Relaxed structures: I4/mcm Co2B(101) on Fddd TiSi2(111)

3 cells of Co2B(101) on 2 of TiSi2(111), with [010] along [1-10]; the film is strained by −2.9% and −3.2% in the plane and +3.4% along its normal. The learned potential PET-MAD placed the film on the substrate, for up to three pairs of terminations. DFT then relaxed up to 6 Å on each side of the interface, with the rest of the substrate held and the rest of the film rigid, and the same atoms of each slab alone.

The strained slab of I4/mcm Co2B(101) alone (21 B and 42 Co atoms), relaxed in r2SCAN+rVV10:
63
Lattice="4.7565 0 0 -2.3574 9.4581 0 0 0 24" pbc="T T F"
Co 1.734 0.174 6.808
Co -0.637 3.327 6.808
Co 1.748 6.48 6.808
B 0.119 1.45 7.113
B 2.504 4.603 7.113
B 0.133 7.755 7.113
Co 1.736 2.69 7.266
Co -0.636 5.843 7.266
Co 1.75 8.995 7.266
Co 3.322 1.467 8.427
Co 0.951 4.619 8.427
Co -1.42 7.772 8.427
B 0.174 2.734 8.658
B 2.56 5.887 8.657
B 0.188 9.039 8.657
Co 0.939 0.861 8.951
Co 3.324 4.013 8.951
Co 0.952 7.166 8.951
Co 1.727 2.81 10.095
Co -0.645 5.962 10.095
Co 1.74 9.115 10.095
B 2.516 0.936 10.348
B 0.144 4.089 10.348
B 2.53 7.241 10.348
Co 4.104 2.209 10.595
Co 1.733 5.362 10.595
Co -0.638 8.514 10.595
Co 0.954 1.005 11.729
Co 3.339 4.158 11.729
Co 0.968 7.31 11.729
B 2.534 2.287 12
B 0.163 5.439 12
B 2.548 8.592 12
Co 3.331 0.416 12.271
Co 0.96 3.569 12.271
Co -1.411 6.721 12.271
Co 4.111 2.352 13.389
Co 1.74 5.505 13.389
Co -0.631 8.657 13.389
B 0.152 0.481 13.66
B 2.537 3.634 13.66
B 0.166 6.786 13.66
Co 1.732 1.763 13.93
Co -0.64 4.915 13.93
Co 1.746 8.068 13.93
Co 3.331 0.546 15.049
Co 0.96 3.699 15.049
Co -1.411 6.851 15.049
B 0.155 1.828 15.319
B 2.54 4.98 15.319
B 0.169 8.133 15.319
Co 3.337 3.11 15.59
Co 0.966 6.262 15.59
Co -1.405 9.415 15.59
Co 1.732 1.893 16.708
Co -0.639 5.045 16.708
Co 1.746 8.198 16.708
B 2.529 0.022 16.979
B 0.158 3.175 16.979
B 2.543 6.327 16.979
Co 4.109 1.304 17.249
Co 1.738 4.457 17.249
Co -0.634 7.609 17.249
